Relaxed crystal structures

ThMg2P2 (P-3m1), relaxed in r2SCAN:
{"group": "P-3m1", "cell": {"a": 4.196, "c": 7.001}, "sites": [["Th", "1a", 0, 0, 0], ["Mg", "2d", "1/3", "2/3", 0.3627], ["P", "2d", "1/3", "2/3", 0.7431]]}

Mg3Sb2 (P-3m1), relaxed in r2SCANh:
{"group": "P-3m1", "cell": {"a": 4.567, "c": 7.225}, "sites": [["Mg", "1a", 0, 0, 0], ["Mg", "2d", "1/3", "2/3", 0.3655], ["Sb", "2d", "1/3", "2/3", 0.7706]]}

RaMg2Sb2 (P-3m1), relaxed in r2SCAN:
{"group": "P-3m1", "cell": {"a": 4.826, "c": 8.4}, "sites": [["Ra", "1a", 0, 0, 0], ["Mg", "2d", "1/3", "2/3", 0.3793], ["Sb", "2d", "1/3", "2/3", 0.7241]]}
